Relaxed crystal structures

Sr3PtN2S2 (P4/mmm), relaxed in r2SCAN:
{"group": "P4/mmm", "cell": {"a": 4.104, "c": 10.417}, "sites": [["Sr", "1a", 0, 0, 0], ["Sr", "2h", 0.5, 0.5, 0.3073], ["Pt", "1b", 0, 0, 0.5], ["N", "2h", 0.5, 0.5, 0.0606], ["S", "2g", 0, 0, 0.2796]]}

Sr3PtN2S2 (P-4m2), relaxed in r2SCAN:
{"group": "P-4m2", "cell": {"a": 4.093, "c": 20.078}, "sites": [["Sr", "1a", 0, 0, 0], ["Sr", "2e", 0, 0, 0.1796], ["Sr", "2f", 0.5, 0.5, 0.3421], ["Sr", "1d", 0, 0, 0.5], ["Pt", "2f", 0.5, 0.5, 0.0696], ["N", "2g", 0, 0.5, 0.0785], ["N", "2f", 0.5, 0.5, 0.469], ["S", "2f", 0.5, 0.5, 0.1961], ["S", "2e", 0, 0, 0.3475]]}

Sr3PtN2S2 (P-1), relaxed in r2SCAN:
{"group": "P-1", "cell": {"a": 4.666, "b": 4.429, "c": 11.439, "alpha": 79.35, "beta": 74.98, "gamma": 55.04}, "sites": [["Pt", "1a", 0, 0, 0], ["Sr", "1f", 0.5, 0, 0.5], ["Sr", "2i", 0.996, 0.4098, 0.1911], ["S", "2i", 0.2482, 0.6944, 0.345], ["N", "2i", 0.4033, 0.0537, -0.0385]]}

Sr3PtN2S2 (Cm), relaxed in r2SCAN:
{"group": "Cm", "cell": {"a": 7.642, "b": 4.406, "c": 122.377, "beta": 90.08}, "sites": [["Sr", "2a", 0, 0, 0], ["Sr", "2a", 0.0004, 0, 0.2502], ["Sr", "2a", 0.0016, 0, 0.0834], ["Sr", "2a", 0.0033, 0, 0.1668], ["Sr", "2a", 0.328, 0, 0.7219], ["Sr", "2a", 0.3296, 0, 0.8053], ["Sr", "2a", 0.3312, 0, 0.8888], ["Sr", "2a", 0.3328, 0, 0.9722], ["Sr", "2a", 0.3344, 0, 0.0556], ["Sr", "2a", 0.336, 0, 0.139], ["Sr", "2a", 0.3375, 0, 0.2225], ["Sr", "2a", 0.6549, 0, 0.4439], ["Sr", "2a", 0.6564, 0, 0.5068], ["Sr", "2a", 0.6578, 0, 0.5688], ["Sr", "2a", 0.6594, 0, 0.6316], ["Sr", "2a", 0.6609, 0, 0.6942], ["Sr", "2a", 0.6624, 0, 0.7775], ["Sr", "2a", 0.664, 0, 0.861], ["Sr", "2a", 0.6656, 0, 0.9444], ["Sr", "2a", 0.6672, 0, 0.0278], ["Sr", "2a", 0.6688, 0, 0.1112], ["Sr", "2a", 0.6705, 0, 0.1947], ["Sr", "2a", 0.9879, 0, 0.4117], ["Sr", "2a", 0.9893, 0, 0.4757], ["Sr", "2a", 0.9908, 0, 0.5377], ["Sr", "2a", 0.9923, 0, 0.6], ["Sr", "2a", 0.9939, 0, 0.6636], ["Sr", "2a", 0.9952, 0, 0.7497], ["Sr", "2a", 0.9968, 0, 0.8332], ["Sr", "2a", 0.9984, 0, 0.9166], ["Pt", "2a", 0.3207, 0, 0.3979], ["Pt", "2a", 0.3214, 0, 0.4291], ["Pt", "2a", 0.3221, 0, 0.46], ["Pt", "2a", 0.3228, 0, 0.491], ["Pt", "2a", 0.3236, 0, 0.5222], ["Pt", "2a", 0.3243, 0, 0.5534], ["Pt", "2a", 0.3251, 0, 0.5845], ["Pt", "2a", 0.3258, 0, 0.6156], ["Pt", "2a", 0.3266, 0, 0.6466], ["Pt", "2a", 0.3273, 0, 0.6782], ["N", "2a", 0.1439, 0, 0.2721], ["N", "2a", 0.2555, 0, 0.2658], ["N", "2a", 0.3207, 0, 0.3734], ["N", "2a", 0.3206, 0, 0.3825], ["N", "2a", 0.321, 0, 0.4137], ["N", "2a", 0.3218, 0, 0.4446], ["N", "2a", 0.3225, 0, 0.4754], ["N", "2a", 0.3232, 0, 0.5065], ["N", "2a", 0.3239, 0, 0.5378], ["N", "2a", 0.3247, 0, 0.569], ["N", "2a", 0.3254, 0, 0.6001], ["N", "2a", 0.3262, 0, 0.631], ["N", "2a", 0.327, 0, 0.662], ["N", "2a", 0.3607, 0, 0.2584], ["N", "2a", 0.4904, 0, 0.3253], ["N", "2a", 0.6058, 0, 0.3201], ["N", "2a", 0.8265, 0, 0.3469], ["N", "2a", 0.8382, 0, 0.2923], ["N", "2a", 0.937, 0, 0.2988], ["N", "2a", 0.9443, 0, 0.3519], ["S", "2a", 0.0008, 0, 0.0417], ["S", "2a", 0.0024, 0, 0.1251], ["S", "2a", 0.0041, 0, 0.2086], ["S", "2a", 0.3288, 0, 0.7636], ["S", "2a", 0.3304, 0, 0.8471], ["S", "2a", 0.332, 0, 0.9305], ["S", "2a", 0.3336, 0, 0.0139], ["S", "2a", 0.3352, 0, 0.0973], ["S", "2a", 0.3369, 0, 0.1808], ["S", "2a", 0.6616, 0, 0.7358], ["S", "2a", 0.6632, 0, 0.8193], ["S", "2a", 0.6648, 0, 0.9027], ["S", "2a", 0.6664, 0, 0.9861], ["S", "2a", 0.668, 0, 0.0695], ["S", "2a", 0.6697, 0, 0.1529], ["S", "2a", 0.6714, 0, 0.2363], ["S", "2a", 0.9945, 0, 0.7081], ["S", "2a", 0.996, 0, 0.7915], ["S", "2a", 0.9976, 0, 0.8749], ["S", "2a", 0.9992, 0, 0.9583]]}

Sr3PtN2S2 (P-1), relaxed in r2SCAN:
{"group": "P-1", "cell": {"a": 4.286, "b": 4.288, "c": 103.988, "alpha": 90.88, "beta": 91.16, "gamma": 90.6}, "sites": [["Pt", "1d", 0.5, 0, 0], ["Pt", "1c", 0, 0.5, 0], ["Sr", "2i", 0.0096, 0.0074, 0.0194], ["Pt", "2i", 0.5095, 0.5074, 0.0192], ["Pt", "2i", 0.5193, 0.015, 0.039], ["Pt", "2i", 0.0196, 0.5148, 0.039], ["Pt", "2i", 0.5271, 0.5206, 0.0543], ["Sr", "2i", 0.0304, 0.0232, 0.0612], ["Sr", "2i", 0.5372, 0.5275, 0.0865], ["N", "2i", 0.1598, -0.0533, 0.087], ["N", "2i", 0.957, 1.1497, 0.087], ["Sr", "2i", 0.0621, 0.0517, 0.1123], ["N", "2i", 0.4385, 0.6322, 0.112], ["N", "2i", 0.6425, 0.4282, 0.112], ["Sr", "2i", 0.5853, 0.5356, 0.1375], ["N", "2i", 0.1387, 1.1883, 0.1383], ["N", "2i", 0.9334, -0.0178, 0.1382], ["Sr", "2i", 0.0779, 0.0675, 0.1649], ["S", "2i", 0.5782, 0.5679, 0.1657], ["Sr", "2i", 0.5924, 0.5789, 0.1944], ["S", "2i", 0.0922, 0.0789, 0.1941], ["Sr", "2i", 0.1068, 0.0899, 0.2233], ["S", "2i", 0.6068, 0.5899, 0.2233], ["Sr", "2i", 0.6212, 0.6009, 0.2523], ["S", "2i", 0.1212, 0.1009, 0.2523], ["Sr", "2i", 0.1357, 0.1119, 0.2814], ["S", "2i", 0.6357, 0.612, 0.2814], ["Sr", "2i", 0.6501, 0.623, 0.3104], ["S", "2i", 0.1501, 0.123, 0.3104], ["Sr", "2i", 0.1646, 0.134, 0.3394], ["S", "2i", 0.6646, 0.634, 0.3394], ["Sr", "2i", 0.6791, 0.645, 0.3685], ["S", "2i", 0.1791, 0.145, 0.3685], ["Sr", "2i", 0.1936, 0.1559, 0.3976], ["S", "2i", 0.6935, 0.656, 0.3975], ["Sr", "2i", 0.7078, 0.6659, 0.426], ["S", "2i", 0.208, 0.1673, 0.4267], ["N", "2i", 0.7134, 0.8077, 0.4536], ["N", "2i", 0.7134, 0.9016, 0.4635], ["N", "2i", 0.2215, 0.4095, 0.4813], ["N", "2i", 0.243, 0.2769, 0.4901]]}

Sr3PtN2S2 (Pm), relaxed in r2SCAN:
{"group": "Pm", "cell": {"a": 4.454, "b": 3.907, "c": 114.447, "beta": 90.6}, "sites": [["Sr", "1b", 0.5, 0.5, 0], ["S", "1a", -0.001, 0, -0.0007], ["Sr", "1a", 0.0064, 0, 0.0259], ["S", "1b", 0.5063, 0.5, 0.026], ["Sr", "1b", 0.5134, 0.5, 0.0525], ["S", "1a", 0.0133, 0, 0.0524], ["Sr", "1a", 0.0204, 0, 0.079], ["S", "1b", 0.5204, 0.5, 0.0789], ["Sr", "1b", 0.5275, 0.5, 0.1055], ["S", "1a", 0.0275, 0, 0.1054], ["Sr", "1a", 0.0346, 0, 0.1319], ["S", "1b", 0.5346, 0.5, 0.1319], ["Sr", "1b", 0.5417, 0.5, 0.1584], ["S", "1a", 0.0417, 0, 0.1584], ["Sr", "1a", 0.0488, 0, 0.1849], ["S", "1b", 0.5488, 0.5, 0.1849], ["Sr", "1b", 0.5559, 0.5, 0.2114], ["S", "1a", 0.0559, 0, 0.2114], ["Sr", "1a", 0.063, 0, 0.2379], ["S", "1b", 0.563, 0.5, 0.2379], ["Sr", "1b", 0.5701, 0.5, 0.2644], ["S", "1a", 0.0701, 0, 0.2643], ["Sr", "1a", 0.0772, 0, 0.2909], ["S", "1b", 0.5772, 0.5, 0.2908], ["Sr", "1b", 0.5844, 0.5, 0.3174], ["S", "1a", 0.0843, 0, 0.3173], ["Sr", "1a", 0.0915, 0, 0.3438], ["S", "1b", 0.5914, 0.5, 0.3438], ["Sr", "1b", 0.5986, 0.5, 0.3703], ["S", "1a", 0.0986, 0, 0.3703], ["Sr", "1a", 0.1057, 0, 0.3968], ["S", "1b", 0.6057, 0.5, 0.3968], ["Sr", "1b", 0.6128, 0.5, 0.4233], ["S", "1a", 0.1128, 0, 0.4233], ["Sr", "1a", 0.1199, 0, 0.4498], ["S", "1b", 0.6199, 0.5, 0.4497], ["Sr", "1b", 0.6271, 0.5, 0.4764], ["S", "1a", 0.127, 0, 0.4762], ["Sr", "1a", 0.1342, 0, 0.5027], ["S", "1b", 0.6342, 0.5, 0.5027], ["N", "1a", 0.1407, 0, 0.5272], ["Pt", "1b", 0.1408, 0.5, 0.5275], ["Sr", "1a", 0.6437, 0, 0.5383], ["N", "1a", 0.6502, 0, 0.5616], ["Pt", "1b", 0.6503, 0.5, 0.5618], ["Sr", "1a", 0.1534, 0, 0.5734], ["N", "1a", 0.1598, 0, 0.5963], ["Pt", "1b", 0.1598, 0.5, 0.5964], ["Sr", "1a", 0.663, 0, 0.6082], ["N", "1a", 0.6694, 0, 0.631], ["Pt", "1b", 0.6694, 0.5, 0.631], ["Sr", "1a", 0.1725, 0, 0.6428], ["N", "1a", 0.1788, 0, 0.6657], ["Pt", "1b", 0.1788, 0.5, 0.6657], ["Sr", "1a", 0.682, 0, 0.6775], ["N", "1a", 0.6882, 0, 0.7003], ["Pt", "1b", 0.6882, 0.5, 0.7004], ["Sr", "1a", 0.1913, 0, 0.7122], ["N", "1a", 0.1975, 0, 0.735], ["Pt", "1b", 0.1975, 0.5, 0.735], ["Sr", "1a", 0.7006, 0, 0.7468], ["N", "1a", 0.7066, 0, 0.7697], ["Pt", "1b", 0.7066, 0.5, 0.7697], ["Sr", "1a", 0.2098, 0, 0.7815], ["N", "1a", 0.2157, 0, 0.8043], ["Pt", "1b", 0.2157, 0.5, 0.8044], ["Sr", "1a", 0.7188, 0, 0.8159], ["N", "1a", 0.7246, 0, 0.8389], ["Pt", "1b", 0.7248, 0.5, 0.8393], ["Sr", "1a", 0.2274, 0, 0.8496], ["N", "1b", 0.2381, 0.5, 0.868], ["N", "1b", 0.248, 0.5, 0.8777], ["N", "1a", 0.7512, 0, 0.8893], ["N", "1a", 0.7347, 0, 0.8988], ["N", "1b", 0.2516, 0.5, 0.9158], ["N", "1b", 0.4033, 0.5, 0.9234], ["N", "1a", 0.9118, 0, 0.9414], ["N", "1a", 0.7505, 0, 0.9486], ["N", "1b", 0.2546, 0.5, 0.9662], ["N", "1b", 0.355, 0.5, 0.9749]]}

Sr3PtN2S2 (P1), relaxed in r2SCAN:
{"group": "P1", "cell": {"a": 4.135, "b": 4.136, "c": 114.569, "alpha": 90.55, "beta": 91.01, "gamma": 89.99}, "sites": [["Sr", "1a", 0.5, 0.5, 0], ["S", "1a", -0.0005, -0.0007, -0.0007], ["Sr", "1a", 0.0127, 0.0065, 0.0261], ["S", "1a", 0.5128, 0.5064, 0.0262], ["Sr", "1a", 0.5259, 0.5134, 0.0529], ["S", "1a", 0.0258, 0.0134, 0.0528], ["Sr", "1a", 0.039, 0.0205, 0.0795], ["S", "1a", 0.539, 0.5205, 0.0795], ["Sr", "1a", 0.5521, 0.5276, 0.1062], ["S", "1a", 0.0521, 0.0276, 0.1061], ["Sr", "1a", 0.0652, 0.0346, 0.1328], ["S", "1a", 0.5651, 0.5346, 0.1328], ["Sr", "1a", 0.5782, 0.5417, 0.1595], ["S", "1a", 0.0782, 0.0417, 0.1595], ["Sr", "1a", 0.0913, 0.0488, 0.1862], ["S", "1a", 0.5913, 0.5488, 0.1861], ["Sr", "1a", 0.6043, 0.5559, 0.2127], ["S", "1a", 0.1044, 0.0559, 0.2129], ["Sr", "1a", 0.1177, 0.0632, 0.2401], ["S", "1a", 0.6172, 0.5629, 0.239], ["N", "1a", 0.1291, 0.0694, 0.2635], ["Sr", "1a", 0.6294, 0.5695, 0.264], ["Pt", "1a", 0.1372, 0.0738, 0.28], ["N", "1a", 0.1454, 0.0782, 0.2967], ["Sr", "1a", 0.6452, 0.5781, 0.2962], ["Pt", "1a", 0.1533, 0.0825, 0.3129], ["N", "1a", 1.1613, 1.0869, 0.3293], ["Sr", "1a", 0.6614, 0.5869, 0.3294], ["Pt", "1a", 0.1693, 0.0912, 0.3458], ["N", "1a", 0.1774, 0.0956, 0.3623], ["Sr", "1a", 0.6774, 0.5956, 0.3623], ["Pt", "1a", 0.1854, 0.1, 0.3789], ["N", "1a", 1.1934, 1.1043, 0.3954], ["Sr", "1a", 0.6933, 0.6043, 0.3953], ["Pt", "1a", 0.2013, 0.1087, 0.4118], ["N", "1a", 0.2093, 0.1131, 0.4282], ["Sr", "1a", 0.7093, 0.6131, 0.4283], ["Pt", "1a", 0.2172, 0.1174, 0.4447], ["N", "1a", 1.2252, 1.1218, 0.4612], ["Sr", "1a", 0.7252, 0.6218, 0.4613], ["Pt", "1a", 0.2332, 0.1262, 0.4777], ["N", "1a", 0.2412, 0.1306, 0.4943], ["Sr", "1a", 0.7411, 0.6306, 0.4942], ["Pt", "1a", 0.2491, 0.135, 0.5107], ["N", "1a", 1.257, 1.1394, 0.527], ["Sr", "1a", 0.7572, 0.6395, 0.5275], ["Pt", "1a", 0.2649, 0.1438, 0.5435], ["N", "1a", 0.2728, 0.1482, 0.5599], ["Sr", "1a", 0.7735, 0.6485, 0.5613], ["Pt", "1a", 0.2811, 0.1525, 0.5766], ["Sr", "1a", 0.7902, 0.6575, 0.5953], ["S", "1a", 0.291, 0.1579, 0.5969], ["Sr", "1a", 0.3034, 0.1648, 0.6226], ["S", "1a", 0.8032, 0.6647, 0.6222], ["Sr", "1a", 0.8162, 0.6719, 0.649], ["S", "1a", 0.3162, 0.1719, 0.6491], ["Sr", "1a", 0.3292, 0.1791, 0.6757], ["S", "1a", 0.8292, 0.679, 0.6757], ["Sr", "1a", 0.8421, 0.6862, 0.7024], ["S", "1a", 0.3421, 0.1862, 0.7023], ["Sr", "1a", 0.3551, 0.1933, 0.729], ["S", "1a", 0.8551, 0.6933, 0.729], ["Sr", "1a", 0.8682, 0.7004, 0.7557], ["S", "1a", 0.3681, 0.2004, 0.7557], ["Sr", "1a", 0.3812, 0.2074, 0.7823], ["S", "1a", 0.8812, 0.7074, 0.7823], ["Sr", "1a", 0.8943, 0.7144, 0.8091], ["S", "1a", 0.3942, 0.2144, 0.8089], ["Sr", "1a", 0.407, 0.2209, 0.8352], ["S", "1a", 0.9075, 0.7216, 0.8358], ["N", "1a", 1.4475, 0.3326, 0.8605], ["N", "1a", 0.4747, 1.415, 0.8695], ["N", "1a", 0.9843, 0.9266, 0.8879], ["N", "1a", 0.8786, 0.7862, 0.8949], ["N", "1a", 0.3871, 0.2846, 0.9143], ["N", "1a", 0.5174, 0.4303, 0.9209], ["N", "1a", 1.0256, 0.9313, 0.9403], ["N", "1a", 0.9176, 0.7923, 0.9473], ["N", "1a", 0.4268, 0.3038, 0.9657], ["N", "1a", 0.456, 0.3866, 0.9747]]}

Sr3PtN2S2 (Pm), relaxed in r2SCAN:
{"group": "Pm", "cell": {"a": 4.143, "b": 4.139, "c": 101.55, "beta": 89.79}, "sites": [["Sr", "1a", 0, 0, 0.0005], ["S", "1b", 0.5006, 0.5, -0.0001], ["Sr", "1b", 0.4979, 0.5, 0.0299], ["S", "1a", -0.002, 0, 0.0301], ["Sr", "1a", -0.0045, 0, 0.0601], ["S", "1b", 0.4955, 0.5, 0.0601], ["Sr", "1b", 0.4929, 0.5, 0.0902], ["S", "1a", -0.0071, 0, 0.0902], ["Sr", "1a", -0.0097, 0, 0.1202], ["S", "1b", 0.4903, 0.5, 0.1203], ["Sr", "1b", 0.4877, 0.5, 0.1503], ["S", "1a", -0.0123, 0, 0.1503], ["Sr", "1a", -0.0149, 0, 0.1803], ["S", "1b", 0.4851, 0.5, 0.1804], ["Sr", "1b", 0.4825, 0.5, 0.2104], ["S", "1a", -0.0175, 0, 0.2105], ["Sr", "1a", -0.0201, 0, 0.2405], ["S", "1b", 0.4799, 0.5, 0.2405], ["Sr", "1b", 0.4772, 0.5, 0.2705], ["S", "1a", -0.0228, 0, 0.2706], ["Sr", "1a", -0.0254, 0, 0.3006], ["S", "1b", 0.4746, 0.5, 0.3006], ["Sr", "1b", 0.4719, 0.5, 0.3306], ["S", "1a", -0.0281, 0, 0.3307], ["Sr", "1a", -0.0308, 0, 0.3607], ["S", "1b", 0.4692, 0.5, 0.3608], ["Sr", "1b", 0.4665, 0.5, 0.3908], ["S", "1a", -0.0336, 0, 0.3908], ["Sr", "1a", -0.0363, 0, 0.4208], ["S", "1b", 0.4637, 0.5, 0.4209], ["Sr", "1b", 0.4609, 0.5, 0.4509], ["S", "1a", -0.0391, 0, 0.4509], ["Sr", "1a", -0.0419, 0, 0.4807], ["S", "1b", 0.4581, 0.5, 0.4811], ["Sr", "1b", 0.4552, 0.5, 0.5115], ["S", "1a", -0.0446, 0, 0.5097], ["Pt", "1a", -0.0467, 0, 0.5326], ["N", "1a", -0.0484, 0, 0.5515], ["Sr", "1b", 0.4519, 0.5, 0.5499], ["Pt", "1a", -0.0502, 0, 0.57], ["N", "1a", -0.0519, 0, 0.5885], ["Sr", "1b", 0.4482, 0.5, 0.588], ["Pt", "1a", -0.0537, 0, 0.6069], ["N", "1a", -0.0554, 0, 0.6254], ["Sr", "1b", 0.4444, 0.5, 0.6255], ["Pt", "1a", -0.0571, 0, 0.6441], ["N", "1a", -0.0588, 0, 0.6627], ["Sr", "1b", 0.4411, 0.5, 0.6627], ["Pt", "1a", -0.0607, 0, 0.6814], ["N", "1a", -0.0628, 0, 0.6999], ["Sr", "1b", 0.4378, 0.5, 0.6998], ["Pt", "1a", -0.0643, 0, 0.7184], ["N", "1a", -0.0651, 0, 0.737], ["Sr", "1b", 0.4346, 0.5, 0.7371], ["Pt", "1a", -0.0673, 0, 0.7556], ["N", "1a", -0.0692, 0, 0.7743], ["Sr", "1b", 0.4285, 0.5, 0.7741], ["Pt", "1a", -0.075, 0, 0.7929], ["N", "1a", -0.0868, 0, 0.8117], ["Sr", "1b", 0.4324, 0.5, 0.811], ["Pt", "1a", -0.031, 0, 0.8297], ["N", "1a", 1.0699, 0, 0.8476], ["N", "1a", 0.2002, 0, 0.8584], ["Sr", "1b", 0.5214, 0.5, 0.8485], ["N", "1b", 0.678, 0.5, 0.8745], ["N", "1b", 0.7085, 0.5, 0.8852], ["N", "1a", 0.1934, 0, 0.9045], ["N", "1a", 1.0398, 0, 0.9133], ["N", "1b", 0.5397, 0.5, 0.9334], ["N", "1b", 0.6984, 0.5, 0.942], ["N", "1a", 0.1995, 0, 0.9618], ["N", "1a", 0.1135, 0, 0.972]]}

Sr3PtN2S2 (P21/c), relaxed in r2SCAN:
{"group": "P2_1/c", "cell": {"a": 45.838, "b": 4.342, "c": 7.503, "beta": 90.77}, "sites": [["Sr", "4e", 0.0466, 0.0392, 0.4327], ["Sr", "4e", 0.1219, 0.4991, 0.604], ["Sr", "4e", 0.1971, 0.0001, 0.777], ["Sr", "4e", 0.2724, 0.5, 0.9501], ["Sr", "4e", 0.3483, 0.5008, 0.6232], ["Sr", "4e", 0.4415, 0.5243, 0.6311], ["Pt", "4e", 0.3964, 0.0004, 0.4603], ["Pt", "4e", 0.3969, 0.0013, 0.794], ["N", "4e", 0.0079, 0.7047, 0.6365], ["N", "4e", 0.0252, 0.5204, 0.5999], ["N", "4e", 0.485, 0.7216, 0.8672], ["N", "4e", 0.4904, 0.2434, 0.6249], ["S", "4e", 0.0844, 0.5095, 0.2668], ["S", "4e", 0.1596, 0.5004, 0.9404], ["S", "4e", 0.2348, 0.5, 0.6136], ["S", "4e", 0.3101, 0.0003, 0.7867]]}
